Relaxed point defects in HgZn2Te3 (Cmc21)

Each is one defect in a periodic cell, named by the atoms that it adds and removes. Nearby atoms may have rearranged, and its site needn't be the most stable one. Unless it was free, the lattice is the bulk crystal's, which may come from another functional.

One Te vacancy (Hg8Te23Zn16, charge +2), relaxed in r2SCAN+rVV10:
47
Lattice="0 7.6011 -7.224 0 7.6011 7.224 13.1528 0 0" pbc="T T T"
Te 4.277 8.752 -4.653
Te 8.859 8.759 -4.657
Te 2.398 5.004 -4.633
Te 10.752 5.004 -4.635
Te 6.576 5.204 -4.42
Zn 4.392 6.364 -3.566
Zn 8.761 6.368 -3.57
Hg 6.563 10.101 -3.619
Hg 0 5.676 -3.501
Zn 2.77 10.427 -3.481
Zn 10.378 10.423 -3.482
Te 2.377 2.629 -1.017
Te 10.783 2.63 -1.008
Te 4.281 6.403 -0.971
Te 8.872 6.401 -0.971
Te 2.338 10.201 -0.963
Te 10.815 10.201 -0.964
Te 4.288 14.008 -1.02
Te 8.867 14.005 -1.023
Te 6.575 2.427 -0.834
Te 0 6.206 -0.788
Te 6.576 10.004 -0.814
Te 0.003 13.748 -0.734
Hg 0.005 1.289 -0.622
Zn 4.391 1.232 -0.069
Zn 8.763 1.231 -0.073
Zn 2.248 5.061 -0.038
Hg 6.576 5.095 0.013
Zn 10.907 5.061 -0.032
Zn 4.386 8.826 -0.006
Zn 8.768 8.826 -0.007
Hg 13.151 8.919 -0.049
Zn 2.296 12.66 -0.039
Hg 6.576 12.697 -0.006
Zn 10.865 12.66 -0.04
Te 2.273 5.049 2.598
Te 10.871 5.047 2.603
Te 4.282 8.792 2.614
Te 8.867 8.796 2.613
Te 6.571 5.187 2.81
Te 13.149 9.026 2.766
Zn 2.27 10.152 3.546
Zn 4.36 6.366 3.574
Zn 8.784 6.367 3.569
Hg 6.571 10.11 3.589
Zn 10.879 10.155 3.555
Hg 13.148 6.342 3.68

One Te vacancy (Hg8Te23Zn16, charge -2), relaxed in r2SCAN+rVV10:
47
Lattice="0 7.6011 -7.224 0 7.6011 7.224 13.1528 0 0" pbc="T T T"
Te 4.221 8.71 -4.723
Te 8.732 8.751 -4.665
Te 10.935 4.957 -4.556
Te 2.066 5.096 -4.644
Te 6.554 5.139 -4.478
Zn 4.235 6.201 -3.766
Zn 2.299 10.25 -3.841
Zn 8.824 6.249 -3.716
Hg 6.441 10.085 -3.662
Hg 12.14 7.676 -3.624
Zn 10.817 9.95 -3.577
Te 2.208 10.136 -1.176
Te 2.252 2.513 -1.076
Te 0.021 6.108 -1.059
Te 4.268 6.366 -1.096
Te 4.238 13.945 -1.05
Te 8.955 6.33 -1.033
Te 8.949 13.95 -1.015
Te 6.63 2.348 -0.891
Te 11.115 2.427 -0.862
Te 10.857 10.194 -0.948
Te 6.593 9.952 -0.842
Te 0.02 14.009 -0.629
Zn 4.326 1.253 -0.175
Zn 2.22 4.96 -0.156
Zn 4.293 8.833 -0.165
Zn 8.915 1.257 -0.116
Zn 11.035 4.923 -0.084
Hg 6.584 5.077 -0.111
Hg 6.589 12.715 -0.092
Hg 13.107 8.657 0.014
Zn 8.846 8.775 -0.027
Zn 2.128 12.557 -0.046
Zn 11.041 12.64 0.038
Hg 0.373 2.012 1.602
Te 2.332 5.116 2.526
Te 4.261 8.819 2.507
Te 10.967 4.807 2.612
Te 9.017 8.707 2.632
Te 6.615 5.186 2.741
Te 0.056 8.944 2.789
Zn 4.394 6.392 3.54
Hg 6.635 10.005 3.493
Zn 2.275 10.284 3.528
Zn 8.915 6.217 3.568
Zn 11.028 10.139 3.704
Hg 13.135 6.272 3.836

One Te vacancy (Hg8Te23Zn16, charge +1, atomic moments summing to 0.6 μB), relaxed in r2SCAN+rVV10:
47
Lattice="0 7.6011 -7.224 0 7.6011 7.224 13.1528 0 0" pbc="T T T"
Te 2.455 4.971 -4.674
Te 10.714 4.979 -4.668
Te 4.28 8.735 -4.661
Te 8.851 8.734 -4.656
Te 6.578 5.211 -4.432
Zn 8.765 6.349 -3.557
Zn 4.392 6.354 -3.557
Hg 6.562 10.056 -3.609
Hg 0.013 5.471 -3.51
Zn 2.826 10.461 -3.492
Zn 10.299 10.473 -3.502
Te 2.423 2.675 -0.983
Te 10.723 2.674 -0.97
Te 4.28 6.425 -0.965
Te 8.882 6.427 -0.966
Te 2.296 10.183 -1.021
Te 10.835 10.201 -1.034
Te 4.287 14.023 -1.034
Te 8.88 14.03 -1.043
Hg 13.147 1.306 -0.86
Te 0.009 6.254 -0.877
Te 6.576 2.435 -0.846
Te 6.566 10.021 -0.809
Te 0.005 13.731 -0.651
Zn 4.397 1.241 -0.067
Zn 8.749 1.242 -0.057
Zn 2.203 5.103 -0.058
Zn 10.962 5.108 -0.065
Zn 8.797 8.879 -0.053
Zn 2.32 12.608 -0.073
Zn 10.84 12.617 -0.069
Hg 6.581 5.12 -0.003
Zn 4.341 8.874 -0.043
Hg 6.588 12.727 -0.032
Hg 13.127 8.905 0.256
Te 2.285 5.074 2.579
Te 10.868 5.077 2.571
Te 4.293 8.781 2.589
Te 8.861 8.792 2.581
Te 6.577 5.152 2.801
Te 13.146 9.001 3.108
Zn 4.382 6.365 3.563
Zn 8.775 6.372 3.551
Hg 6.576 10.112 3.563
Zn 2.333 10.166 3.59
Zn 10.814 10.175 3.602
Hg 13.15 6.215 3.771

One Te vacancy (Hg8Te23Zn16, charge -1, atomic moments summing to 0.6 μB), relaxed in r2SCAN+rVV10:
47
Lattice="0 7.6011 -7.224 0 7.6011 7.224 13.1528 0 0" pbc="T T T"
Te 4.297 8.722 -4.693
Te 8.801 8.722 -4.687
Te 10.887 4.995 -4.601
Te 2.058 5.112 -4.581
Te 6.525 5.121 -4.482
Zn 2.398 10.234 -3.759
Zn 4.244 6.22 -3.725
Zn 8.763 6.243 -3.702
Hg 12.269 7.56 -3.74
Zn 10.837 9.975 -3.622
Hg 6.546 10.117 -3.641
Te 13.141 6.163 -1.096
Te 4.265 6.377 -1.065
Te 2.231 10.163 -1.121
Te 2.217 2.538 -0.985
Te 8.928 6.345 -1.037
Te 10.897 10.185 -1.004
Te 4.221 13.956 -1.038
Te 8.938 13.959 -1.045
Te 6.612 2.354 -0.894
Te 11.1 2.448 -0.879
Te 6.592 9.961 -0.827
Te 0.02 14.028 -0.621
Zn 2.196 5.022 -0.156
Zn 4.331 1.255 -0.146
Zn 8.904 1.262 -0.149
Zn 10.997 4.94 -0.117
Hg 6.579 5.067 -0.096
Zn 4.298 8.834 -0.115
Zn 8.854 8.796 -0.061
Hg 6.584 12.72 -0.097
Hg 13.144 8.69 0.031
Zn 2.13 12.59 0.007
Zn 11.032 12.651 -0.025
Hg 0.559 1.603 1.514
Te 2.243 5.052 2.528
Te 10.967 4.832 2.58
Te 4.214 8.815 2.553
Te 9.015 8.751 2.599
Te 6.587 5.212 2.746
Te 0.02 8.957 2.797
Zn 8.907 6.253 3.533
Zn 4.32 6.363 3.542
Hg 6.619 9.986 3.486
Zn 2.207 10.269 3.557
Zn 11.004 10.175 3.718
Hg 13.114 6.297 3.843

One Zn vacancy (Hg8Te24Zn15, charge -2), relaxed in r2SCAN+rVV10:
47
Lattice="0 7.6011 -7.224 0 7.6011 7.224 13.1528 0 0" pbc="T T T"
Te 2.285 5.014 -4.587
Te 10.86 5.001 -4.629
Te 8.879 8.816 -4.619
Te 4.08 8.859 -4.571
Te 6.574 5.209 -4.432
Te 0.164 9.138 -4.335
Zn 4.345 6.439 -3.7
Zn 8.82 6.366 -3.664
Hg 13.119 6.47 -3.671
Hg 6.434 9.991 -3.699
Zn 10.995 10.09 -3.695
Te 2.336 10.219 -1.17
Te 2.313 2.603 -0.968
Te 10.863 2.596 -0.993
Te 4.256 6.427 -1.024
Te 8.885 6.387 -1.007
Te 10.869 10.173 -1.014
Te 4.223 13.991 -1.022
Te 8.888 13.991 -1.007
Te 6.555 2.382 -0.795
Te 0.007 6.211 -0.815
Te 6.562 9.976 -0.826
Te 0.021 13.803 -0.825
Zn 10.957 12.625 -0.062
Hg 6.53 12.697 -0.052
Zn 8.814 1.246 -0.044
Hg 6.528 5.122 0.005
Zn 10.949 5.051 -0.015
Zn 4.254 8.894 -0.03
Zn 8.817 8.852 -0.047
Hg 0.154 8.964 -0.021
Zn 2.22 12.529 -0.005
Zn 4.332 1.188 0.066
Hg 0.003 1.271 0.143
Zn 2.241 5.076 0.054
Te 2.349 4.825 2.641
Te 10.864 4.991 2.626
Te 4.24 8.813 2.619
Te 8.899 8.799 2.612
Te 6.56 5.187 2.827
Te 0.006 8.993 2.813
Hg 0.155 6.24 3.532
Zn 4.256 6.338 3.526
Zn 8.811 6.332 3.564
Hg 6.558 10.092 3.601
Zn 2.219 10.186 3.626
Zn 10.945 10.163 3.586

One Zn vacancy (Hg8Te24Zn15, charge -1, atomic moments summing to 0.7 μB), relaxed in r2SCAN+rVV10:
47
Lattice="0 7.6011 -7.224 0 7.6011 7.224 13.1528 0 0" pbc="T T T"
Te 2.281 5.014 -4.588
Te 10.867 4.995 -4.626
Te 8.882 8.804 -4.62
Te 4.075 8.87 -4.572
Te 6.55 5.216 -4.443
Te 0.171 9.143 -4.343
Zn 8.809 6.343 -3.665
Zn 4.329 6.425 -3.668
Hg 13.116 6.46 -3.662
Hg 6.448 9.983 -3.712
Zn 10.993 10.078 -3.688
Te 2.337 10.232 -1.181
Te 2.304 2.594 -0.973
Te 10.867 2.597 -0.998
Te 4.252 6.447 -1.002
Te 8.887 6.39 -1.012
Te 10.869 10.176 -1.012
Te 4.226 14.005 -1.002
Te 8.891 13.993 -0.998
Te 6.564 2.391 -0.808
Te 0.011 6.215 -0.813
Te 6.565 9.975 -0.837
Te 0.024 13.804 -0.826
Zn 10.958 12.628 -0.058
Hg 6.537 12.692 -0.064
Zn 8.816 1.253 -0.042
Zn 2.24 5.064 0.031
Hg 6.539 5.129 -0.005
Zn 10.946 5.054 -0.017
Zn 4.256 8.93 -0.019
Zn 8.817 8.856 -0.046
Hg 0.152 8.976 -0.04
Zn 2.22 12.545 0
Zn 4.346 1.228 0.06
Hg 13.138 1.273 0.141
Te 2.345 4.836 2.629
Te 10.859 4.983 2.624
Te 4.227 8.787 2.625
Te 8.893 8.805 2.611
Te 6.579 5.182 2.821
Te 0.019 8.977 2.797
Hg 0.117 6.228 3.546
Zn 4.293 6.305 3.562
Zn 8.82 6.34 3.58
Hg 6.55 10.088 3.591
Zn 10.95 10.145 3.584
Zn 2.215 10.172 3.632

One interstitial Te atom (Hg8Te25Zn16, charge -2), loosely relaxed in r2SCAN+rVV10:
49
Lattice="0 7.6011 -7.224 0 7.6011 7.224 13.1528 0 0" pbc="T T T"
Te 2.258 5.096 -4.639
Te 10.859 5.063 -4.65
Te 4.194 8.849 -4.624
Te 8.931 8.838 -4.629
Te 6.563 5.243 -4.376
Te 13.13 8.682 -4.011
Hg 6.564 10.107 -3.751
Zn 8.826 6.393 -3.66
Zn 4.313 6.406 -3.65
Zn 2.125 10.176 -3.578
Zn 10.988 10.166 -3.571
Hg 13.114 6.074 -3.121
Te 2.65 2.57 -1.363
Te 10.578 2.532 -1.341
Te 0.015 13.665 -1.115
Te 4.157 6.376 -1.019
Te 9.025 6.356 -1.028
Te 2.453 10.339 -0.965
Te 10.685 10.357 -0.967
Te 6.587 9.954 -0.916
Te 4.371 14.027 -0.915
Te 8.803 14.025 -0.934
Te 6.59 2.513 -0.733
Hg 0.051 1.059 -0.468
Te 0.015 6.389 -0.336
Hg 13.135 9.154 -0.217
Hg 6.589 5.323 -0.08
Zn 4.387 8.799 -0.106
Zn 8.783 8.78 -0.11
Zn 4.419 1.274 -0.035
Zn 8.759 1.272 -0.048
Zn 11.036 4.734 0.04
Zn 2.234 12.77 -0.023
Zn 10.947 12.79 -0.031
Zn 2.172 4.745 0.057
Hg 6.592 12.575 0.058
Te 0.045 3.292 1.009
Te 4.354 8.795 2.514
Te 8.747 8.778 2.513
Te 2.519 5.049 2.743
Te 10.645 5.032 2.708
Te 13.131 9.164 2.718
Te 6.569 5.233 2.779
Hg 13.151 6.383 3.036
Zn 2.328 10.208 3.307
Zn 10.762 10.185 3.318
Zn 8.715 6.424 3.677
Zn 4.446 6.452 3.702
Hg 6.545 10.144 3.697

One interstitial Te atom (Hg8Te25Zn16, charge -1, atomic moments summing to 0.6 μB), loosely relaxed in r2SCAN+rVV10:
49
Lattice="0 7.6011 -7.224 0 7.6011 7.224 13.1528 0 0" pbc="T T T"
Te 2.283 5.197 -4.657
Te 10.831 5.144 -4.635
Te 8.866 8.841 -4.595
Te 4.254 8.878 -4.575
Te 6.565 5.216 -4.402
Te 13.032 8.987 -3.817
Hg 6.542 10.154 -3.689
Zn 4.385 6.446 -3.646
Zn 8.765 6.418 -3.63
Zn 10.77 10.228 -3.462
Hg 13.143 6.194 -3.368
Zn 2.252 10.204 -3.436
Te 2.737 2.899 -1.349
Te 13.078 13.3 -1.275
Te 10.586 2.679 -1.195
Te 8.926 6.399 -1.007
Te 4.347 6.573 -1.019
Te 4.243 14.113 -0.969
Te 8.85 14.055 -0.978
Te 6.621 10.102 -0.857
Te 10.679 10.216 -0.842
Te 2.423 10.319 -0.826
Te 6.581 2.467 -0.706
Te 0.048 6.132 -0.575
Zn 4.324 1.333 -0.003
Zn 8.765 1.278 -0.005
Zn 10.927 4.95 -0.018
Zn 2.418 5.096 -0.041
Hg 6.584 5.203 0.008
Zn 8.703 8.789 -0.006
Hg 0 8.979 -0.022
Zn 4.466 8.957 -0.013
Zn 10.875 12.689 -0.017
Zn 2.155 12.832 -0.041
Hg 6.532 12.764 0.011
Te 0.964 1.997 0.869
Te 2.548 4.948 2.599
Te 10.703 4.942 2.592
Te 8.773 8.823 2.604
Te 4.261 8.862 2.587
Te 6.583 5.286 2.834
Hg 0.062 6.24 2.936
Te 13.077 9.096 2.899
Zn 2.19 10.302 3.327
Zn 10.764 10.285 3.407
Zn 8.803 6.418 3.619
Zn 4.383 6.468 3.632
Hg 6.51 10.132 3.726
Hg 12.683 8.38 6.113

One interstitial Hg atom (Hg9Te24Zn16, charge +2), loosely relaxed in r2SCAN+rVV10:
49
Lattice="0 7.6011 -7.224 0 7.6011 7.224 13.1528 0 0" pbc="T T T"
Te 2.359 5.016 -4.622
Te 10.795 5.021 -4.607
Te 4.329 8.707 -4.648
Te 8.821 8.736 -4.645
Te 6.59 5.112 -4.458
Te 13.146 9.022 -4.291
Hg 0.004 6.238 -3.716
Zn 4.431 6.307 -3.668
Zn 8.74 6.333 -3.66
Zn 2.349 10.019 -3.624
Zn 10.801 10.035 -3.605
Hg 6.561 10.098 -3.635
Te 2.328 2.465 -1.062
Te 4.303 6.367 -1.057
Te 10.813 2.486 -1.046
Te 8.856 6.367 -1.048
Te 2.337 10.12 -1.005
Te 10.811 10.134 -0.989
Te 4.296 13.938 -1.013
Te 8.862 13.938 -1.003
Te 0.003 6.007 -0.852
Te 6.572 2.349 -0.826
Te 6.574 9.936 -0.846
Hg 13.145 8.71 -0.361
Te 0.001 13.739 -0.445
Zn 2.335 4.922 -0.2
Zn 10.825 4.94 -0.167
Hg 6.574 5.047 -0.054
Zn 4.382 1.163 -0.045
Zn 8.767 1.167 -0.043
Zn 4.379 8.773 -0.042
Zn 8.771 8.775 -0.044
Zn 2.333 12.541 -0.034
Hg 6.573 12.601 -0.019
Zn 10.823 12.551 -0.016
Hg 13.145 1.488 0.183
Te 2.646 4.821 2.477
Te 10.557 4.839 2.508
Hg 0.035 5.15 2.631
Te 4.247 8.796 2.58
Te 8.876 8.814 2.581
Te 13.131 9.211 2.555
Te 6.605 5.191 2.766
Zn 2.251 10.188 3.526
Zn 10.869 10.198 3.544
Zn 4.458 6.439 3.621
Zn 8.743 6.461 3.632
Hg 6.553 10.051 3.612
Hg 13.137 7.412 4.488

One interstitial Hg atom (Hg9Te24Zn16, charge +1, atomic moments summing to 0.6 μB), relaxed in r2SCAN+rVV10:
49
Lattice="0 7.6011 -7.224 0 7.6011 7.224 13.1528 0 0" pbc="T T T"
Te 2.375 5.037 -4.597
Te 10.767 5.042 -4.594
Te 4.334 8.691 -4.641
Te 8.817 8.708 -4.639
Te 6.587 5.057 -4.485
Te 13.15 9.018 -4.305
Hg 13.148 6.249 -3.703
Zn 4.463 6.296 -3.671
Zn 8.694 6.316 -3.653
Hg 6.566 10.115 -3.665
Zn 2.335 10.007 -3.611
Zn 10.819 10.01 -3.601
Te 2.341 2.485 -1.066
Te 10.81 2.487 -1.053
Te 4.316 6.376 -1.064
Te 8.838 6.372 -1.046
Te 2.323 10.134 -0.994
Te 10.825 10.137 -0.986
Te 4.269 13.945 -1.016
Te 8.884 13.941 -1.03
Te 6.574 9.939 -0.856
Te 6.577 2.359 -0.821
Te 13.151 6.048 -0.822
Te 13.149 13.805 -0.358
Zn 2.336 4.943 -0.205
Zn 10.817 4.938 -0.18
Hg 13.148 8.74 -0.181
Hg 6.577 12.623 -0.067
Zn 4.382 1.17 -0.042
Zn 8.772 1.163 -0.041
Hg 6.569 5.057 0.006
Zn 4.37 8.785 -0.05
Zn 8.779 8.786 -0.047
Zn 2.295 12.559 -0.012
Zn 10.851 12.563 -0.009
Hg 0.001 1.515 0.151
Te 2.735 4.708 2.408
Te 10.476 4.72 2.435
Hg 0.036 5.281 2.552
Te 4.243 8.763 2.578
Te 8.898 8.774 2.581
Te 13.14 9.37 2.62
Te 6.587 5.218 2.808
Zn 2.301 10.212 3.536
Zn 4.373 6.382 3.604
Zn 8.805 6.382 3.586
Hg 6.564 9.995 3.608
Zn 10.835 10.224 3.551
Hg 13.142 7.291 4.396

One interstitial Zn atom (Hg8Te24Zn17, charge +2), relaxed in r2SCAN+rVV10:
49
Lattice="0 7.6011 -7.224 0 7.6011 7.224 13.1528 0 0" pbc="T T T"
Te 2.378 4.994 -4.678
Te 10.776 4.989 -4.676
Te 4.306 8.783 -4.668
Te 8.844 8.791 -4.669
Te 6.578 5.188 -4.441
Te 0.001 8.914 -4.423
Zn 4.383 6.369 -3.657
Zn 8.775 6.375 -3.665
Zn 2.346 10.108 -3.65
Hg 6.569 10.085 -3.608
Zn 10.81 10.103 -3.647
Hg 0 5.789 -3.536
Te 2.328 2.583 -1.042
Te 10.832 2.591 -1.038
Te 4.269 6.407 -1.04
Te 8.885 6.402 -1.046
Te 2.347 10.202 -1.039
Te 10.808 10.203 -1.038
Te 4.285 14.004 -1
Te 8.872 14 -1.006
Te 6.584 2.402 -0.857
Te 0.002 6.207 -0.804
Te 6.58 9.999 -0.827
Te 0 13.799 -0.777
Hg -0.001 8.95 -0.178
Zn 8.796 1.246 -0.074
Hg 0.001 1.348 -0.075
Zn 4.375 1.251 -0.073
Zn 2.254 5.031 -0.13
Zn 10.903 5.04 -0.124
Hg 6.575 5.102 -0.109
Zn 4.372 8.826 -0.064
Zn 8.79 8.82 -0.067
Zn 2.252 12.638 -0.09
Zn 10.904 12.635 -0.089
Hg 6.576 12.683 -0.012
Te 2.353 5.029 2.549
Te 10.802 5.024 2.555
Te 4.264 8.804 2.569
Te 8.888 8.806 2.567
Zn 0.001 3.895 2.678
Te 6.576 5.163 2.729
Te 0 9.109 2.666
Zn 2.256 10.159 3.549
Zn 4.519 6.466 3.649
Zn 8.635 6.467 3.645
Hg 6.574 10.101 3.566
Zn 10.898 10.156 3.554
Hg 13.151 6.599 3.72

Te in place of one Hg atom (Hg7Te25Zn16, charge +2), relaxed in r2SCAN+rVV10:
48
Lattice="0 7.6011 -7.224 0 7.6011 7.224 13.1528 0 0" pbc="T T T"
Te 2.349 5 -4.624
Te 10.803 5 -4.621
Te 4.282 8.791 -4.609
Te 8.854 8.793 -4.617
Te 6.576 5.194 -4.421
Te 13.141 8.957 -4.371
Zn 2.289 10.177 -3.677
Zn 10.84 10.181 -3.684
Hg -0.001 6.1 -3.616
Zn 4.376 6.362 -3.639
Zn 8.777 6.364 -3.639
Hg 6.567 10.124 -3.605
Te 2.473 2.698 -1.021
Te 10.696 2.686 -1.007
Te 4.262 6.392 -1.016
Te 8.898 6.39 -1.014
Te 2.308 10.181 -1.035
Te 10.853 10.176 -1.046
Te 4.276 13.999 -1.017
Te 8.867 13.986 -1.018
Te 6.583 2.435 -0.839
Te 13.151 6.237 -0.818
Te 6.581 9.985 -0.806
Te 13.149 13.606 -0.844
Te 0.018 1.242 -0.06
Zn 4.441 1.192 0.001
Zn 8.724 1.181 -0.007
Zn 2.216 5.143 0.016
Hg 6.577 5.14 0.005
Zn 10.939 5.132 0.022
Zn 4.352 8.836 -0.045
Zn 8.81 8.833 -0.043
Hg 0.004 8.939 0.013
Zn 2.329 12.591 -0.015
Zn 10.819 12.583 -0.013
Hg 6.564 12.677 0.005
Te 2.327 5.015 2.622
Te 10.829 5.018 2.628
Te 4.269 8.797 2.597
Te 8.883 8.801 2.597
Te 6.575 5.199 2.8
Te 13.147 9.021 2.834
Hg 0.004 6.3 3.498
Zn 2.253 10.155 3.532
Zn 10.896 10.158 3.546
Zn 4.376 6.374 3.575
Zn 8.777 6.376 3.573
Hg 6.573 10.099 3.57

Te in place of one Hg atom (Hg7Te25Zn16, charge +1, atomic moments summing to 0.6 μB), relaxed in r2SCAN+rVV10:
48
Lattice="0 7.6011 -7.224 0 7.6011 7.224 13.1528 0 0" pbc="T T T"
Te 2.311 5.028 -4.651
Te 10.802 5.011 -4.608
Te 4.245 8.808 -4.643
Te 8.832 8.806 -4.629
Te 6.553 5.208 -4.43
Te 13.072 9.003 -4.242
Zn 4.346 6.378 -3.656
Hg 13.138 6.168 -3.578
Zn 8.767 6.378 -3.646
Hg 6.531 10.122 -3.629
Zn 2.247 10.158 -3.642
Zn 10.776 10.221 -3.647
Te 2.516 2.761 -1.097
Te 10.867 2.595 -0.985
Te 4.269 6.411 -1.025
Te 8.882 6.396 -1.019
Te 2.344 10.159 -1.007
Te 10.822 10.164 -1.012
Te 4.235 14.023 -1.016
Te 8.856 13.998 -1.016
Te 13.104 13.528 -0.912
Te 6.638 2.413 -0.833
Te 13.124 6.215 -0.783
Te 6.593 10.017 -0.823
Zn 8.84 1.233 -0.044
Zn 4.432 1.253 -0.049
Zn 10.896 5.032 -0.036
Zn 2.219 5.149 0.001
Hg 6.57 5.114 -0.023
Zn 4.397 8.836 -0.044
Zn 8.788 8.825 -0.029
Hg 0.007 8.929 0.003
Zn 2.268 12.586 -0.049
Zn 10.795 12.577 -0.002
Hg 6.537 12.721 -0.011
Te 0.487 0.976 0.166
Te 2.308 4.997 2.615
Te 10.794 5.028 2.594
Te 4.269 8.796 2.587
Te 8.877 8.814 2.606
Te 6.551 5.213 2.789
Te 13.131 9.037 2.821
Hg 13.129 6.317 3.458
Zn 2.243 10.173 3.485
Zn 4.342 6.371 3.578
Zn 8.763 6.385 3.574
Hg 6.561 10.106 3.581
Zn 10.88 10.179 3.609

Te in place of one Zn atom (Hg8Te25Zn15, charge +2), relaxed in r2SCAN+rVV10:
48
Lattice="0 7.6011 -7.224 0 7.6011 7.224 13.1528 0 0" pbc="T T T"
Te 4.531 8.659 -4.714
Te 2.302 4.994 -4.605
Te 10.794 4.992 -4.629
Te 8.911 8.781 -4.625
Te 12.962 8.855 -4.546
Te 6.577 5.211 -4.436
Te 2.237 10.189 -3.681
Hg 13.108 6.117 -3.575
Zn 4.342 6.257 -3.599
Zn 8.792 6.358 -3.622
Hg 6.719 10.185 -3.563
Zn 10.866 10.208 -3.617
Te 2.325 2.6 -1
Te 10.797 2.613 -1.013
Te 4.301 6.399 -1.004
Te 8.892 6.412 -1.008
Te 10.805 10.229 -1.005
Te 4.289 13.979 -1
Te 8.891 14.01 -1.019
Te 6.606 2.415 -0.855
Te 13.143 6.172 -0.8
Te 6.58 10.001 -0.79
Te 13.148 13.77 -0.791
Te 2.255 10.163 -0.716
Zn 4.392 1.245 -0.153
Hg 13.121 1.304 -0.23
Zn 2.257 5.057 -0.112
Zn 8.794 1.23 -0.037
Zn 10.899 5.037 -0.046
Hg 6.615 5.09 -0.041
Zn 4.412 8.799 0.003
Zn 8.805 8.831 -0.031
Hg 12.958 8.82 0.037
Zn 2.248 12.716 -0.006
Hg 6.616 12.705 -0.015
Zn 10.896 12.656 -0.024
Te 2.279 5.333 2.535
Te 10.813 4.997 2.583
Te 4.297 8.817 2.631
Te 8.907 8.793 2.594
Te 6.592 5.214 2.772
Te 13.139 9.047 2.819
Zn 4.455 6.408 3.627
Zn 8.806 6.374 3.583
Zn 2.251 10.148 3.575
Hg 6.63 10.114 3.558
Zn 10.891 10.171 3.584
Hg 12.959 6.39 3.662

Te in place of one Zn atom (Hg8Te25Zn15, charge +1, atomic moments summing to 0.6 μB), relaxed in r2SCAN+rVV10:
48
Lattice="0 7.6011 -7.224 0 7.6011 7.224 13.1528 0 0" pbc="T T T"
Te 4.611 8.578 -4.786
Te 2.252 5.019 -4.58
Te 10.786 4.981 -4.633
Te 8.99 8.765 -4.643
Te 6.578 5.207 -4.461
Te 0.062 9.024 -4.411
Hg 13.044 6.326 -3.669
Zn 10.979 10.15 -3.654
Zn 4.331 6.234 -3.608
Zn 8.786 6.355 -3.636
Hg 6.758 10.118 -3.626
Te 2.856 10.529 -3.492
Te 2.292 2.566 -0.984
Te 10.81 2.569 -1.007
Te 4.27 6.405 -1.009
Te 8.872 6.386 -1.01
Te 10.772 10.199 -1.026
Te 4.229 13.927 -1.048
Te 8.873 13.985 -1.026
Te 6.601 2.386 -0.869
Te 13.097 6.125 -0.864
Te 6.54 9.991 -0.831
Te 13.126 13.783 -0.765
Te 2.151 10.096 -0.682
Zn 4.374 1.196 -0.198
Zn 2.218 5.035 -0.139
Zn 8.792 1.206 -0.046
Hg 13.101 1.298 0.009
Zn 10.883 4.995 -0.042
Hg 6.572 5.071 -0.045
Zn 4.364 8.821 0.018
Zn 8.758 8.822 -0.044
Zn 2.206 12.645 0.016
Zn 10.889 12.623 -0.032
Hg 6.573 12.699 -0.047
Hg 12.871 8.726 0.054
Te 2.194 5.451 2.475
Te 10.778 4.971 2.589
Te 8.927 8.771 2.585
Te 4.333 8.888 2.644
Te 6.534 5.196 2.772
Te 13.145 9.052 2.829
Zn 8.76 6.351 3.572
Zn 4.379 6.455 3.563
Hg 6.689 10.14 3.551
Zn 2.255 10.175 3.599
Zn 10.903 10.171 3.592
Hg 12.886 6.403 3.699

Hg in place of one Te atom (Hg9Te23Zn16, charge +2), loosely relaxed in r2SCAN+rVV10:
48
Lattice="0 7.6011 -7.224 0 7.6011 7.224 13.1528 0 0" pbc="T T T"
Te 2.376 5.008 -4.605
Te 10.774 5.009 -4.61
Te 4.253 8.778 -4.62
Te 8.886 8.783 -4.608
Te 6.577 5.189 -4.414
Hg 0.002 8.986 -4.189
Zn 4.393 6.374 -3.591
Zn 8.761 6.373 -3.589
Hg 6.558 10.129 -3.597
Hg 13.15 5.871 -3.538
Zn 2.517 10.308 -3.527
Zn 10.635 10.305 -3.519
Te 2.368 2.634 -0.965
Te 4.29 6.402 -0.978
Te 8.876 6.399 -0.972
Te 4.28 13.996 -0.999
Te 8.888 13.999 -0.998
Te 10.801 2.628 -0.949
Te 2.328 10.21 -0.949
Te 10.839 10.19 -0.945
Te 6.58 2.398 -0.812
Te 0.005 6.239 -0.789
Te 6.581 10.003 -0.801
Te 0.001 13.772 -0.71
Hg 0.012 1.305 -0.44
Zn 4.392 1.218 -0.032
Zn 8.767 1.216 -0.02
Zn 2.255 5.089 -0.019
Hg 6.583 5.078 0.013
Zn 10.913 5.083 -0.01
Zn 4.391 8.821 -0.005
Zn 8.765 8.817 0.003
Hg 0.016 8.933 0.02
Zn 2.269 12.673 -0.009
Hg 6.587 12.702 0.004
Zn 10.891 12.653 -0.014
Te 2.242 5.012 2.617
Te 10.891 5.013 2.626
Te 4.258 8.777 2.624
Te 8.893 8.785 2.634
Te 6.568 5.2 2.808
Te 13.15 9.028 2.822
Zn 4.331 6.336 3.59
Zn 8.798 6.346 3.595
Zn 2.256 10.149 3.59
Hg 6.568 10.078 3.596
Zn 10.9 10.157 3.606
Hg 13.142 6.354 3.689
